Relaxed structures from a DFT study of the fcc Al(111) / 7 atomic planes of Ti-terminated rock-salt TiN(111) / fcc Al(111) junction

They can include metastable forms and reference structures, such as a clean host or a free molecule. Learned potentials proposed many of the starting structures, and made any amorphous part.

The stack (Al40N12Ti16), relaxed in r2SCAN under constraints:
68
Lattice="5.7613 0 0 -2.8806 4.9894 0 0 0 44" pbc="T T F"
Al 0 1.663 6.5
Al 2.881 1.663 6.5
Al -1.44 4.158 6.5
Al 1.44 4.158 6.5
Al 1.44 0.832 8.771
Al 4.321 0.832 8.771
Al 0 3.326 8.771
Al 2.881 3.326 8.771
Al 2.872 0.005 11.068
Al 5.753 0.005 11.068
Al 1.432 2.5 11.068
Al 4.313 2.5 11.068
Al -0.028 1.671 13.372
Al 2.853 1.671 13.372
Al -1.468 4.166 13.372
Al 1.413 4.166 13.372
Al 1.404 0.841 15.671
Al 4.284 0.841 15.671
Al -0.037 3.336 15.671
Al 2.844 3.336 15.671
Ti -0.04 1.673 17.912
Ti 2.84 1.673 17.912
Ti -1.481 4.168 17.912
Ti 1.4 4.168 17.912
N 2.841 0.009 19.097
N 5.721 0.009 19.097
N 1.4 2.504 19.097
N 4.281 2.504 19.097
Ti 1.401 0.84 20.325
Ti 4.281 0.84 20.325
Ti -0.039 3.334 20.325
Ti 2.841 3.334 20.325
N -0.039 1.672 21.607
N 2.841 1.672 21.607
N -1.48 4.167 21.607
N 1.401 4.167 21.607
Ti 2.841 0.01 22.889
Ti 5.722 0.01 22.889
Ti 1.401 2.504 22.889
Ti 4.282 2.504 22.889
N 1.401 0.84 24.117
N 4.282 0.84 24.117
N -0.039 3.335 24.117
N 2.842 3.335 24.117
Ti -0.038 1.671 25.302
Ti 2.842 1.671 25.302
Ti -1.479 4.165 25.302
Ti 1.402 4.165 25.302
Al 2.838 0.008 27.542
Al 5.719 0.008 27.542
Al 1.398 2.503 27.542
Al 4.278 2.503 27.542
Al -0.053 1.674 29.842
Al 2.827 1.674 29.842
Al -1.494 4.168 29.842
Al 1.387 4.168 29.842
Al 1.366 0.845 32.147
Al 4.246 0.845 32.147
Al -0.075 3.34 32.147
Al 2.806 3.34 32.147
Al 2.796 0.019 34.443
Al 5.676 0.019 34.443
Al 1.355 2.514 34.443
Al 4.236 2.514 34.443
Al -0.085 1.682 36.714
Al 2.796 1.682 36.714
Al -1.525 4.177 36.714
Al 1.355 4.177 36.714

The stack (Al40N12Ti16), relaxed in r2SCAN under constraints:
68
Lattice="5.7613 0 0 -2.8806 4.9894 0 0 0 44" pbc="T T F"
Al 0 1.663 6.5
Al 2.881 1.663 6.5
Al -1.44 4.158 6.5
Al 1.44 4.158 6.5
Al 1.44 0.832 8.771
Al 4.321 0.832 8.771
Al 0 3.326 8.771
Al 2.881 3.326 8.771
Al 1.43 2.494 11.07
Al 4.311 2.494 11.07
Al -0.01 4.989 11.07
Al 2.87 4.989 11.07
Al -0.021 1.659 13.348
Al 2.86 1.659 13.348
Al -1.461 4.154 13.348
Al 1.42 4.154 13.348
Al 1.411 0.819 15.681
Al 4.291 0.819 15.681
Al -0.03 3.314 15.681
Al 2.851 3.314 15.681
Ti 1.411 2.479 17.935
Ti 4.292 2.479 17.935
Ti -0.029 4.974 17.935
Ti 2.851 4.974 17.935
N -0.03 1.648 19.113
N 2.851 1.648 19.113
N -1.47 4.143 19.113
N 1.411 4.143 19.113
Ti 1.41 0.817 20.342
Ti 4.291 0.817 20.342
Ti -0.03 3.312 20.342
Ti 2.851 3.312 20.342
N 1.41 2.48 21.628
N 4.291 2.48 21.628
N -0.03 4.975 21.628
N 2.851 4.975 21.628
Ti -0.03 1.648 22.907
Ti 2.851 1.648 22.907
Ti -1.47 4.143 22.907
Ti 1.41 4.143 22.907
N 1.41 0.817 24.134
N 4.29 0.817 24.134
N -0.031 3.312 24.134
N 2.85 3.312 24.134
Ti 1.409 2.481 25.322
Ti 4.29 2.481 25.322
Ti -0.031 4.976 25.322
Ti 2.85 4.976 25.322
Al -0.026 1.649 27.56
Al 2.855 1.649 27.56
Al -1.466 4.144 27.56
Al 1.414 4.144 27.56
Al 1.428 2.478 29.86
Al 4.309 2.478 29.86
Al -0.012 4.973 29.86
Al 2.869 4.973 29.86
Al 1.451 0.812 32.165
Al 4.332 0.812 32.165
Al 0.011 3.307 32.165
Al 2.892 3.307 32.165
Al 0.024 1.638 34.462
Al 2.905 1.638 34.462
Al -1.416 4.133 34.462
Al 1.464 4.133 34.462
Al -1.416 2.469 36.733
Al 1.464 2.469 36.733
Al -2.857 4.964 36.733
Al 0.024 4.964 36.733

The stack (Al40N12Ti16), relaxed in r2SCAN under constraints:
68
Lattice="5.7613 0 0 -2.8806 4.9894 0 0 0 44" pbc="T T F"
Al 0 1.663 6.5
Al 2.881 1.663 6.5
Al -1.44 4.158 6.5
Al 1.44 4.158 6.5
Al 1.44 0.832 8.771
Al 4.321 0.832 8.771
Al 0 3.326 8.771
Al 2.881 3.326 8.771
Al 2.867 0.006 11.068
Al 5.747 0.006 11.068
Al 1.426 2.501 11.068
Al 4.307 2.501 11.068
Al -0.038 1.672 13.373
Al 2.842 1.672 13.373
Al -1.479 4.167 13.373
Al 1.402 4.167 13.373
Al 1.386 0.843 15.672
Al 4.267 0.843 15.672
Al -0.054 3.338 15.672
Al 2.827 3.338 15.672
Ti -0.06 1.675 17.911
Ti 2.821 1.675 17.911
Ti -1.5 4.17 17.911
Ti 1.381 4.17 17.911
N 2.822 0.011 19.099
N 5.702 0.011 19.099
N 1.381 2.506 19.099
N 4.262 2.506 19.099
Ti 1.382 0.842 20.326
Ti 4.262 0.842 20.326
Ti -0.059 3.336 20.326
Ti 2.822 3.336 20.326
N -0.059 1.674 21.605
N 2.822 1.674 21.605
N -1.499 4.169 21.605
N 1.382 4.169 21.605
Ti 2.822 0.011 22.89
Ti 5.703 0.011 22.89
Ti 1.382 2.506 22.89
Ti 4.262 2.506 22.89
N 1.382 0.842 24.119
N 4.263 0.842 24.119
N -0.058 3.337 24.119
N 2.822 3.337 24.119
Ti -0.058 1.673 25.297
Ti 2.823 1.673 25.297
Ti -1.498 4.168 25.297
Ti 1.382 4.168 25.297
Al 2.822 0.013 27.552
Al 5.703 0.013 27.552
Al 1.382 2.508 27.552
Al 4.263 2.508 27.552
Al 1.39 0.854 29.884
Al 4.27 0.854 29.884
Al -0.051 3.348 29.884
Al 2.83 3.348 29.884
Al -0.041 1.689 32.163
Al 2.84 1.689 32.163
Al -1.481 4.184 32.163
Al 1.399 4.184 32.163
Al 2.848 0.028 34.462
Al 5.729 0.028 34.462
Al 1.408 2.523 34.462
Al 4.289 2.523 34.462
Al 1.408 0.859 36.733
Al 4.289 0.859 36.733
Al -0.032 3.354 36.733
Al 2.848 3.354 36.733

The stack (Al40N12Ti16), relaxed in r2SCAN under constraints:
68
Lattice="5.7613 0 0 -2.8806 4.9894 0 0 0 44" pbc="T T F"
Al 0 1.663 6.5
Al 2.881 1.663 6.5
Al -1.44 4.158 6.5
Al 1.44 4.158 6.5
Al 1.44 0.832 8.771
Al 4.321 0.832 8.771
Al 0 3.326 8.771
Al 2.881 3.326 8.771
Al 2.867 0.006 11.068
Al 5.748 0.006 11.067
Al 1.427 2.5 11.068
Al 4.308 2.5 11.068
Al -0.036 1.671 13.372
Al 2.844 1.671 13.372
Al -1.477 4.166 13.372
Al 1.404 4.166 13.372
Al 1.39 0.842 15.671
Al 4.27 0.842 15.671
Al -0.051 3.337 15.671
Al 2.83 3.337 15.671
Ti -0.056 1.674 17.911
Ti 2.825 1.674 17.911
Ti -1.496 4.169 17.911
Ti 1.385 4.169 17.911
N 2.825 0.01 19.097
N 5.706 0.01 19.097
N 1.385 2.505 19.097
N 4.266 2.505 19.097
Ti 1.385 0.841 20.325
Ti 4.266 0.841 20.325
Ti -0.055 3.335 20.325
Ti 2.826 3.335 20.325
N -0.055 1.673 21.606
N 2.826 1.673 21.606
N -1.495 4.167 21.606
N 1.385 4.167 21.606
Ti 2.826 0.01 22.889
Ti 5.706 0.01 22.889
Ti 1.385 2.505 22.889
Ti 4.266 2.505 22.889
N 1.386 0.841 24.117
N 4.266 0.841 24.117
N -0.055 3.336 24.117
N 2.826 3.336 24.117
Ti -0.054 1.672 25.301
Ti 2.826 1.672 25.301
Ti -1.495 4.166 25.301
Ti 1.386 4.166 25.301
Al 2.831 0.011 27.543
Al 5.711 0.011 27.543
Al 1.39 2.506 27.543
Al 4.271 2.506 27.543
Al -0.023 1.682 29.853
Al 2.857 1.682 29.853
Al -1.464 4.177 29.853
Al 1.417 4.177 29.853
Al 0.013 0.023 32.18
Al 2.893 0.024 32.18
Al -1.428 2.518 32.18
Al 1.453 2.518 32.18
Al 1.464 0.854 34.47
Al 4.345 0.854 34.47
Al 0.024 3.349 34.47
Al 2.905 3.349 34.47
Al 0.024 1.686 36.741
Al 2.905 1.686 36.741
Al -1.416 4.181 36.741
Al 1.464 4.181 36.741

The stack (Al40N12Ti16), relaxed in r2SCAN under constraints:
68
Lattice="5.7613 0 0 -2.8806 4.9894 0 0 0 44" pbc="T T F"
Al 0 1.663 6.5
Al 2.881 1.663 6.5
Al -1.44 4.158 6.5
Al 1.44 4.158 6.5
Al 1.44 0.832 8.771
Al 4.321 0.832 8.771
Al 0 3.326 8.771
Al 2.881 3.326 8.771
Al 2.869 0.007 11.067
Al 5.749 0.006 11.067
Al 1.428 2.501 11.067
Al 4.309 2.501 11.067
Al -0.034 1.673 13.371
Al 2.847 1.673 13.371
Al -1.474 4.168 13.371
Al 1.406 4.168 13.371
Al 1.393 0.845 15.67
Al 4.274 0.845 15.67
Al -0.047 3.34 15.67
Al 2.833 3.34 15.67
Ti -0.052 1.677 17.91
Ti 2.829 1.677 17.91
Ti -1.492 4.172 17.91
Ti 1.389 4.172 17.91
N 2.829 0.013 19.095
N 5.71 0.013 19.095
N 1.389 2.508 19.095
N 4.27 2.508 19.095
Ti 1.389 0.844 20.322
Ti 4.27 0.844 20.322
Ti -0.051 3.338 20.322
Ti 2.83 3.338 20.322
N -0.051 1.676 21.604
N 2.83 1.676 21.604
N -1.491 4.171 21.604
N 1.389 4.171 21.604
Ti 2.83 0.013 22.89
Ti 5.71 0.013 22.89
Ti 1.389 2.508 22.89
Ti 4.27 2.508 22.89
N 1.389 0.844 24.107
N 4.27 0.844 24.107
N -0.051 3.339 24.107
N 2.83 3.339 24.107
Ti -0.05 1.675 25.302
Ti 2.83 1.675 25.302
Ti -1.491 4.17 25.302
Ti 1.39 4.17 25.302
Al 1.397 0.841 27.572
Al 4.277 0.841 27.572
Al -0.044 3.336 27.572
Al 2.837 3.336 27.572
Al -0.031 1.668 29.865
Al 2.85 1.668 29.865
Al -1.471 4.162 29.865
Al 1.41 4.162 29.865
Al 2.873 0.001 32.175
Al 5.754 0.001 32.175
Al 1.433 2.496 32.175
Al 4.313 2.496 32.175
Al 1.446 0.827 34.469
Al 4.326 0.827 34.469
Al 0.005 3.322 34.469
Al 2.886 3.322 34.469
Al 0.005 1.658 36.74
Al 2.886 1.658 36.74
Al -1.435 4.153 36.74
Al 1.446 4.153 36.74

The stack (Al40N12Ti16), relaxed in r2SCAN under constraints:
68
Lattice="5.7613 0 0 -2.8806 4.9894 0 0 0 44" pbc="T T F"
Al 0 1.663 6.5
Al 2.881 1.663 6.5
Al -1.44 4.158 6.5
Al 1.44 4.158 6.5
Al 1.44 0.832 8.771
Al 4.321 0.832 8.771
Al 0 3.326 8.771
Al 2.881 3.326 8.771
Al 2.868 0.006 11.065
Al 5.749 0.006 11.065
Al 1.428 2.501 11.065
Al 4.308 2.501 11.065
Al -0.035 1.672 13.374
Al 2.846 1.672 13.374
Al -1.475 4.166 13.374
Al 1.405 4.166 13.374
Al 1.393 0.845 15.667
Al 4.273 0.845 15.667
Al -0.048 3.34 15.667
Al 2.833 3.34 15.667
Ti -0.054 1.679 17.937
Ti 2.826 1.679 17.937
Ti -1.494 4.173 17.937
Ti 1.386 4.173 17.937
N 1.386 0.848 19.132
N 4.266 0.848 19.132
N -0.055 3.342 19.132
N 2.826 3.342 19.132
Ti 2.826 0.016 20.349
Ti 5.707 0.016 20.349
Ti 1.386 2.511 20.349
Ti 4.266 2.511 20.349
N -0.055 1.679 21.635
N 2.826 1.679 21.635
N -1.495 4.174 21.635
N 1.386 4.174 21.635
Ti 1.386 0.847 22.917
Ti 4.266 0.847 22.917
Ti -0.055 3.342 22.917
Ti 2.826 3.342 22.917
N 2.826 0.016 24.144
N 5.706 0.016 24.144
N 1.385 2.511 24.144
N 4.266 2.511 24.144
Ti -0.055 1.68 25.329
Ti 2.825 1.68 25.329
Ti -1.496 4.175 25.329
Ti 1.385 4.175 25.329
Al 1.39 0.848 27.569
Al 4.27 0.848 27.569
Al -0.051 3.343 27.569
Al 2.83 3.343 27.569
Al -0.037 1.676 29.869
Al 2.843 1.676 29.869
Al -1.478 4.171 29.869
Al 1.403 4.171 29.869
Al 2.866 0.009 32.173
Al 5.746 0.009 32.173
Al 1.425 2.504 32.173
Al 4.306 2.504 32.173
Al 1.438 0.834 34.469
Al 4.318 0.834 34.469
Al -0.003 3.329 34.469
Al 2.878 3.329 34.469
Al -0.003 1.666 36.74
Al 2.878 1.666 36.74
Al -1.443 4.161 36.74
Al 1.438 4.161 36.74

One of the parted halves (Al20N12Ti16), relaxed in r2SCAN with the first 8 atoms held:
48
Lattice="5.7613 0 0 -2.8806 4.9894 0 0 0 44" pbc="T T F"
Al 0 1.663 6.5
Al 2.881 1.663 6.5
Al -1.44 4.158 6.5
Al 1.44 4.158 6.5
Al 1.44 0.832 8.771
Al 4.321 0.832 8.771
Al 0 3.326 8.771
Al 2.881 3.326 8.771
Al 2.867 0.004 11.066
Al 5.748 0.004 11.066
Al 1.427 2.499 11.066
Al 4.307 2.499 11.066
Al -0.038 1.669 13.371
Al 2.842 1.669 13.371
Al -1.479 4.163 13.371
Al 1.402 4.163 13.371
Al 1.387 0.836 15.668
Al 4.267 0.836 15.668
Al -0.054 3.331 15.668
Al 2.827 3.331 15.668
Ti -0.059 1.668 17.904
Ti 2.822 1.668 17.904
Ti -1.499 4.163 17.904
Ti 1.381 4.163 17.904
N 2.822 0.004 19.095
N 5.702 0.004 19.095
N 1.381 2.499 19.095
N 4.262 2.499 19.095
Ti 1.382 0.835 20.32
Ti 4.262 0.835 20.32
Ti -0.058 3.329 20.32
Ti 2.822 3.329 20.32
N -0.059 1.667 21.595
N 2.822 1.667 21.595
N -1.499 4.162 21.595
N 1.382 4.162 21.595
Ti 2.822 0.004 22.886
Ti 5.702 0.004 22.886
Ti 1.381 2.499 22.886
Ti 4.262 2.499 22.886
N 1.381 0.836 24.114
N 4.262 0.836 24.114
N -0.059 3.33 24.114
N 2.822 3.33 24.114
Ti -0.059 1.668 25.272
Ti 2.822 1.668 25.272
Ti -1.499 4.163 25.272
Ti 1.381 4.163 25.272

One of the parted halves (Al20N12Ti16, net moment 2.3 μB), relaxed in r2SCAN with the first 8 atoms held:
48
Lattice="5.7613 0 0 -2.8806 4.9894 0 0 0 44" pbc="T T F"
Al 0 1.663 6.5
Al 2.881 1.663 6.5
Al -1.44 4.158 6.5
Al 1.44 4.158 6.5
Al 1.44 0.832 8.771
Al 4.321 0.832 8.771
Al 0 3.326 8.771
Al 2.881 3.326 8.771
Al 2.868 0.006 11.065
Al 5.749 0.006 11.065
Al 1.428 2.501 11.065
Al 4.309 2.501 11.065
Al -0.035 1.672 13.368
Al 2.845 1.672 13.367
Al -1.475 4.167 13.368
Al 1.405 4.167 13.369
Al 1.391 0.843 15.664
Al 4.272 0.843 15.665
Al -0.049 3.337 15.665
Al 2.832 3.337 15.665
Ti -0.051 1.677 17.902
Ti 2.83 1.677 17.903
Ti -1.491 4.172 17.903
Ti 1.39 4.172 17.902
N 2.83 0.013 19.09
N 5.711 0.013 19.091
N 1.389 2.508 19.09
N 4.27 2.508 19.091
Ti 1.39 0.844 20.317
Ti 4.27 0.843 20.316
Ti -0.051 3.339 20.316
Ti 2.83 3.338 20.316
N -0.05 1.676 21.595
N 2.83 1.676 21.595
N -1.49 4.171 21.595
N 1.39 4.171 21.595
Ti 2.831 0.014 22.881
Ti 5.711 0.014 22.88
Ti 1.39 2.508 22.881
Ti 4.271 2.508 22.881
N 1.39 0.845 24.113
N 4.271 0.845 24.113
N -0.05 3.34 24.113
N 2.831 3.34 24.113
Ti -0.05 1.677 25.276
Ti 2.831 1.677 25.275
Ti -1.49 4.172 25.276
Ti 1.39 4.172 25.276

One of the parted halves (Al20), relaxed in r2SCAN with the first 8 atoms held:
20
Lattice="5.7613 0 0 -2.8806 4.9894 0 0 0 44" pbc="T T F"
Al 2.848 0.028 34.462
Al 5.729 0.028 34.462
Al 1.408 2.523 34.462
Al 4.289 2.523 34.462
Al 1.408 0.859 36.733
Al 4.289 0.859 36.733
Al -0.032 3.354 36.733
Al 2.848 3.354 36.733
Al 2.811 0.031 27.56
Al 5.692 0.032 27.56
Al 1.371 2.527 27.562
Al 4.252 2.527 27.56
Al 1.376 0.862 29.868
Al 4.257 0.862 29.867
Al -0.064 3.357 29.868
Al 2.817 3.357 29.868
Al -0.049 1.692 32.164
Al 2.832 1.693 32.165
Al -1.489 4.187 32.165
Al 1.391 4.187 32.164
